Relaxed surfaces of TeInGe (R-3m)

Miller indices refer to the conventional cell with roughly a = 4.2 Å, c = 37.1 Å. A slab's termination, or an adsorbate's site, needn't be the most stable one. Unless it was free, the lattice is the bulk crystal's, which may come from another functional.

A (0001) slab (2 Ge, 2 In and 2 Te atoms), relaxed in r2SCAN+rVV10:
6
Lattice="4.185 0 0 -2.0925 3.6243 0 0 0 23.2375" pbc="T T F"
Te 0 0 7.18
In 2.092 1.208 8.618
Ge 2.092 1.208 11.234
Ge 0 2.416 12.004
In 0 2.416 14.619
Te 0 0 16.057
